Relaxed structures from a DFT study of Mo(CO)3 adsorbed on Mo(111)

They can include metastable forms and reference structures, such as a clean host or a free molecule. Learned potentials proposed many of the starting structures, and made any amorphous part.

A slab (C3Mo85O3), relaxed in rev-vdW-DF2 with the first 42 atoms held:
91
Lattice="11.7814 0 0 -5.8907 10.203 0 0 0 27.5" pbc="T T F"
Mo 9.257 0.486 6
Mo 1.683 1.943 6
Mo 5.891 3.401 6
Mo -1.683 4.859 6
Mo 2.525 6.316 6
Mo 6.732 7.774 6
Mo -0.841 9.231 6
Mo 6.732 0.972 6.909
Mo -0.841 2.429 6.909
Mo 3.366 3.887 6.909
Mo 7.574 5.344 6.909
Mo 0 6.802 6.909
Mo 4.208 8.26 6.909
Mo -3.366 9.717 6.909
Mo 0 0 7.818
Mo 4.208 1.458 7.818
Mo 8.415 2.915 7.818
Mo 0.842 4.373 7.818
Mo 5.049 5.83 7.818
Mo -2.525 7.288 7.818
Mo 1.683 8.745 7.818
Mo 9.257 0.486 8.727
Mo 1.683 1.943 8.727
Mo 5.891 3.401 8.727
Mo -1.683 4.859 8.727
Mo 2.525 6.316 8.727
Mo 6.732 7.774 8.727
Mo -0.841 9.231 8.727
Mo 6.732 0.972 9.636
Mo -0.841 2.429 9.636
Mo 3.366 3.887 9.636
Mo 7.574 5.344 9.636
Mo 0 6.802 9.636
Mo 4.208 8.26 9.636
Mo -3.366 9.717 9.636
Mo 0 0 10.545
Mo 4.208 1.458 10.545
Mo 8.415 2.915 10.545
Mo 0.842 4.373 10.545
Mo 5.049 5.83 10.545
Mo -2.525 7.288 10.545
Mo 1.683 8.745 10.545
Mo 9.257 0.484 11.465
Mo 1.684 1.944 11.466
Mo 5.892 3.399 11.467
Mo -1.683 4.86 11.466
Mo 2.522 6.316 11.469
Mo 6.732 7.776 11.468
Mo -0.844 9.232 11.459
Mo 6.732 0.967 12.393
Mo -0.843 2.425 12.393
Mo 3.364 3.883 12.402
Mo 7.571 5.339 12.401
Mo 0.001 6.795 12.393
Mo 4.208 8.255 12.4
Mo -3.371 9.713 12.392
Mo 0.005 0.002 13.294
Mo 4.205 1.459 13.287
Mo 8.407 2.904 13.291
Mo 0.829 4.378 13.293
Mo 5.044 5.828 13.29
Mo -2.532 7.282 13.286
Mo 1.68 8.742 13.287
Mo -0.848 9.225 14.176
Mo 9.252 0.471 14.267
Mo 1.686 1.946 14.274
Mo 5.88 3.398 14.275
Mo -1.7 4.861 14.271
Mo 2.517 6.316 14.276
Mo 6.723 7.77 14.274
Mo 6.728 0.963 15.049
Mo -0.85 2.426 15.011
Mo 3.35 3.908 15.022
Mo 7.552 5.319 15.02
Mo 4.226 8.255 15.02
Mo -3.369 9.714 15.049
Mo -0.009 6.798 15.053
Mo 5.039 5.827 15.745
Mo 11.767 0.015 15.753
Mo 4.196 1.443 15.8
Mo 8.425 2.907 15.752
Mo 0.82 4.353 15.752
Mo -2.532 7.29 15.802
Mo 1.667 8.746 15.805
Mo -0.85 9.224 16.944
C 4.509 0.594 18.067
C -1.951 7.98 18.064
C 0.773 8.887 18.069
O 4.207 1.489 18.767
O -2.581 7.271 18.759
O 1.697 8.692 18.769

A slab (C3Mo85O3), relaxed in rev-vdW-DF2 with the first 42 atoms held:
91
Lattice="11.7814 0 0 -5.8907 10.203 0 0 0 27.5" pbc="T T F"
Mo 9.257 0.486 6
Mo 1.683 1.943 6
Mo 5.891 3.401 6
Mo -1.683 4.859 6
Mo 2.525 6.316 6
Mo 6.732 7.774 6
Mo -0.841 9.231 6
Mo 6.732 0.972 6.909
Mo -0.841 2.429 6.909
Mo 3.366 3.887 6.909
Mo 7.574 5.344 6.909
Mo 0 6.802 6.909
Mo 4.208 8.26 6.909
Mo -3.366 9.717 6.909
Mo 0 0 7.818
Mo 4.208 1.458 7.818
Mo 8.415 2.915 7.818
Mo 0.842 4.373 7.818
Mo 5.049 5.83 7.818
Mo -2.525 7.288 7.818
Mo 1.683 8.745 7.818
Mo 9.257 0.486 8.727
Mo 1.683 1.943 8.727
Mo 5.891 3.401 8.727
Mo -1.683 4.859 8.727
Mo 2.525 6.316 8.727
Mo 6.732 7.774 8.727
Mo -0.841 9.231 8.727
Mo 6.732 0.972 9.636
Mo -0.841 2.429 9.636
Mo 3.366 3.887 9.636
Mo 7.574 5.344 9.636
Mo 0 6.802 9.636
Mo 4.208 8.26 9.636
Mo -3.366 9.717 9.636
Mo 0 0 10.545
Mo 4.208 1.458 10.545
Mo 8.415 2.915 10.545
Mo 0.842 4.373 10.545
Mo 5.049 5.83 10.545
Mo -2.525 7.288 10.545
Mo 1.683 8.745 10.545
Mo 9.253 0.49 11.48
Mo 1.681 1.933 11.463
Mo 5.888 3.394 11.458
Mo -1.684 4.863 11.457
Mo 2.527 6.322 11.465
Mo 6.733 7.778 11.467
Mo -0.832 9.233 11.472
Mo -0.842 2.417 12.336
Mo 6.739 0.961 12.409
Mo 3.344 3.883 12.389
Mo 7.569 5.353 12.373
Mo 0.009 6.801 12.405
Mo 4.205 8.255 12.377
Mo -3.365 9.716 12.403
Mo 11.756 0.009 13.3
Mo 4.21 1.456 13.299
Mo 8.418 2.917 13.277
Mo 0.825 4.366 13.254
Mo 5.038 5.799 13.272
Mo -2.489 7.303 13.3
Mo 1.696 8.743 13.321
Mo 1.671 1.931 14.239
Mo 5.871 3.394 14.235
Mo -1.691 4.86 14.205
Mo 9.226 0.479 14.296
Mo 2.459 6.294 14.264
Mo 6.757 7.775 14.255
Mo -0.815 9.226 14.288
Mo -0.833 2.493 15.006
Mo 3.289 3.894 15.024
Mo 7.566 5.405 14.978
Mo 4.247 8.092 15.009
Mo -3.354 9.725 15.029
Mo 6.693 0.988 15.066
Mo 0.006 6.769 15.071
Mo 4.186 1.475 15.753
Mo 8.252 3.045 15.815
Mo 5.05 5.751 15.751
Mo -2.491 7.297 15.751
Mo 5.842 10.153 15.785
Mo 0.819 4.314 15.919
Mo 1.677 8.84 15.874
C 3.832 9.557 16.447
Mo 9.624 1.399 17.138
C -0.614 2.699 17.237
O 2.943 9.606 17.486
O 0.201 3.486 17.78
C 8.634 2.712 18.333
O 8.117 3.455 19.071

A slab (C3Mo85O3), relaxed in rev-vdW-DF2 with the first 42 atoms held:
91
Lattice="11.7814 0 0 -5.8907 10.203 0 0 0 27.5" pbc="T T F"
Mo 9.257 0.486 6
Mo 1.683 1.943 6
Mo 5.891 3.401 6
Mo -1.683 4.859 6
Mo 2.525 6.316 6
Mo 6.732 7.774 6
Mo -0.841 9.231 6
Mo 6.732 0.972 6.909
Mo -0.841 2.429 6.909
Mo 3.366 3.887 6.909
Mo 7.574 5.344 6.909
Mo 0 6.802 6.909
Mo 4.208 8.26 6.909
Mo -3.366 9.717 6.909
Mo 0 0 7.818
Mo 4.208 1.458 7.818
Mo 8.415 2.915 7.818
Mo 0.842 4.373 7.818
Mo 5.049 5.83 7.818
Mo -2.525 7.288 7.818
Mo 1.683 8.745 7.818
Mo 9.257 0.486 8.727
Mo 1.683 1.943 8.727
Mo 5.891 3.401 8.727
Mo -1.683 4.859 8.727
Mo 2.525 6.316 8.727
Mo 6.732 7.774 8.727
Mo -0.841 9.231 8.727
Mo 6.732 0.972 9.636
Mo -0.841 2.429 9.636
Mo 3.366 3.887 9.636
Mo 7.574 5.344 9.636
Mo 0 6.802 9.636
Mo 4.208 8.26 9.636
Mo -3.366 9.717 9.636
Mo 0 0 10.545
Mo 4.208 1.458 10.545
Mo 8.415 2.915 10.545
Mo 0.842 4.373 10.545
Mo 5.049 5.83 10.545
Mo -2.525 7.288 10.545
Mo 1.683 8.745 10.545
Mo -0.843 9.232 11.44
Mo 9.262 0.485 11.47
Mo 1.681 1.949 11.472
Mo 5.89 3.393 11.467
Mo -1.685 4.854 11.471
Mo 2.519 6.319 11.469
Mo 6.736 7.775 11.467
Mo 6.726 0.958 12.373
Mo -0.843 2.425 12.399
Mo 3.357 3.889 12.389
Mo 7.571 5.331 12.386
Mo -0.005 6.805 12.373
Mo 4.217 8.26 12.388
Mo -3.361 9.713 12.37
Mo 0.029 0.005 13.313
Mo 4.199 1.464 13.314
Mo 8.401 2.88 13.311
Mo 0.814 4.394 13.313
Mo 5.045 5.828 13.298
Mo -2.535 7.274 13.312
Mo 1.688 8.744 13.313
Mo -0.85 9.226 14.149
Mo 5.865 3.382 14.24
Mo 2.511 6.338 14.244
Mo 6.746 7.766 14.243
Mo 9.268 0.459 14.253
Mo 1.689 1.966 14.258
Mo -1.718 4.856 14.255
Mo -0.848 2.425 15.04
Mo 3.32 3.934 15.03
Mo 7.543 5.282 15.027
Mo 4.26 8.266 15.029
Mo 6.724 0.956 15.089
Mo -0.015 6.806 15.09
Mo -3.362 9.714 15.087
Mo 5.039 5.824 15.745
Mo 0.025 0.008 15.807
Mo 4.15 1.575 15.805
Mo 8.404 2.88 15.8
Mo 0.8 4.388 15.803
Mo -2.622 7.181 15.807
Mo 1.804 8.722 15.81
Mo -0.853 9.224 16.805
C 6.319 0.492 17.24
C -0.22 7.378 17.243
C -2.77 9.596 17.239
O 7.137 1.434 17.382
O 0.181 6.198 17.384
O -3.995 9.835 17.376

A slab (C3Mo85O3), relaxed in rev-vdW-DF2 with the first 42 atoms held:
91
Lattice="11.7814 0 0 -5.8907 10.203 0 0 0 27.5" pbc="T T F"
Mo 9.257 0.486 6
Mo 1.683 1.943 6
Mo 5.891 3.401 6
Mo -1.683 4.859 6
Mo 2.525 6.316 6
Mo 6.732 7.774 6
Mo -0.841 9.231 6
Mo 6.732 0.972 6.909
Mo -0.841 2.429 6.909
Mo 3.366 3.887 6.909
Mo 7.574 5.344 6.909
Mo 0 6.802 6.909
Mo 4.208 8.26 6.909
Mo -3.366 9.717 6.909
Mo 0 0 7.818
Mo 4.208 1.458 7.818
Mo 8.415 2.915 7.818
Mo 0.842 4.373 7.818
Mo 5.049 5.83 7.818
Mo -2.525 7.288 7.818
Mo 1.683 8.745 7.818
Mo 9.257 0.486 8.727
Mo 1.683 1.943 8.727
Mo 5.891 3.401 8.727
Mo -1.683 4.859 8.727
Mo 2.525 6.316 8.727
Mo 6.732 7.774 8.727
Mo -0.841 9.231 8.727
Mo 6.732 0.972 9.636
Mo -0.841 2.429 9.636
Mo 3.366 3.887 9.636
Mo 7.574 5.344 9.636
Mo 0 6.802 9.636
Mo 4.208 8.26 9.636
Mo -3.366 9.717 9.636
Mo 0 0 10.545
Mo 4.208 1.458 10.545
Mo 8.415 2.915 10.545
Mo 0.842 4.373 10.545
Mo 5.049 5.83 10.545
Mo -2.525 7.288 10.545
Mo 1.683 8.745 10.545
Mo 9.257 0.489 11.465
Mo 1.685 1.944 11.459
Mo 5.89 3.401 11.467
Mo -1.684 4.867 11.465
Mo 2.525 6.306 11.477
Mo 6.729 7.768 11.475
Mo -0.847 9.235 11.465
Mo 6.739 0.972 12.375
Mo -0.833 2.437 12.393
Mo 3.366 3.875 12.356
Mo 7.576 5.348 12.396
Mo -0.008 6.799 12.385
Mo 4.198 8.246 12.395
Mo -3.381 9.732 12.356
Mo 4.191 1.463 13.322
Mo 8.436 2.926 13.296
Mo 0.848 4.373 13.327
Mo 5.03 5.787 13.32
Mo -2.538 7.316 13.307
Mo 1.674 8.738 13.29
Mo 5.886 10.192 13.281
Mo 9.253 0.477 14.243
Mo 1.67 1.96 14.205
Mo 5.913 3.378 14.236
Mo 2.501 6.302 14.232
Mo 6.683 7.76 14.235
Mo -0.851 9.261 14.204
Mo -1.686 4.884 14.252
Mo 6.767 0.966 15.01
Mo 7.58 5.373 15.028
Mo -0.046 6.826 15.027
Mo 4.163 8.209 15.018
Mo -0.859 2.451 15.073
Mo -3.393 9.701 15.055
Mo 3.36 3.874 15.171
Mo 1.667 8.75 15.746
Mo 11.688 0.018 15.783
Mo 8.42 2.945 15.761
Mo 5.077 5.807 15.787
Mo -2.506 7.342 15.829
Mo 4.384 1.448 15.909
Mo 0.606 4.446 15.924
Mo 1.789 1.789 16.849
C 2.551 3.923 16.949
C 3.118 0.19 17.029
O -2.867 9.076 17.143
O 1.676 3.842 17.886
C 0.616 0.611 17.965
O 5.911 10.093 18.684
